Relaxed crystal structures

K2BiTaO6 (P4/mbm), relaxed in r2SCAN:
{"group": "P4/mbm", "cell": {"a": 5.721, "c": 8.217}, "sites": [["Ta", "2a", 0, 0, 0], ["Bi", "2b", 0, 0, 0.5], ["K", "4f", 0, 0.5, 0.2351], ["O", "4e", 0, 0, 0.2402], ["O", "4g", 0.2511, 0.7511, 0], ["O", "4h", 0.195, 0.695, 0.5]]}

K2BiTaO6 (R-3m), relaxed in r2SCAN:
{"group": "R-3m", "cell": {"a": 5.755, "c": 28.267}, "sites": [["K", "3a", 0, 0, 0], ["K", "3b", 0, 0, 0.5], ["K", "6c", 0, 0, 0.2504], ["Bi", "6c", 0, 0, 0.3773], ["Ta", "6c", 0, 0, 0.127], ["O", "9e", 0.5, 0, 0], ["O", "9d", 0.5, 0, 0.5], ["O", "18h", 0.1621, 0.8379, 0.0864]]}

Rb2BiTaO6 (R-3m), relaxed in r2SCAN:
{"group": "R-3m", "cell": {"a": 5.821, "c": 28.582}, "sites": [["Rb", "3a", 0, 0, 0], ["Rb", "3b", 0, 0, 0.5], ["Rb", "6c", 0, 0, 0.2504], ["Bi", "6c", 0, 0, 0.3774], ["Ta", "6c", 0, 0, 0.1271], ["O", "9e", 0.5, 0, 0], ["O", "9d", 0.5, 0, 0.5], ["O", "18h", 0.161, 0.839, 0.0866]]}

K2BiTaO6 (Cmmm), relaxed in r2SCAN:
{"group": "Cmmm", "cell": {"a": 16.287, "b": 8.144, "c": 4.075}, "sites": [["Bi", "4g", 0.1273, 0, 0], ["Ta", "4g", 0.3774, 0, 0], ["K", "4j", 0, 0.2512, 0.5], ["K", "4f", 0.25, 0.25, 0.5], ["O", "2a", 0, 0, 0], ["O", "2b", 0.5, 0, 0], ["O", "4g", 0.2554, 0, 0], ["O", "8p", 0.1245, 0.2581, 0], ["O", "4h", 0.1294, 0, 0.5], ["O", "4h", 0.3784, 0, 0.5]]}
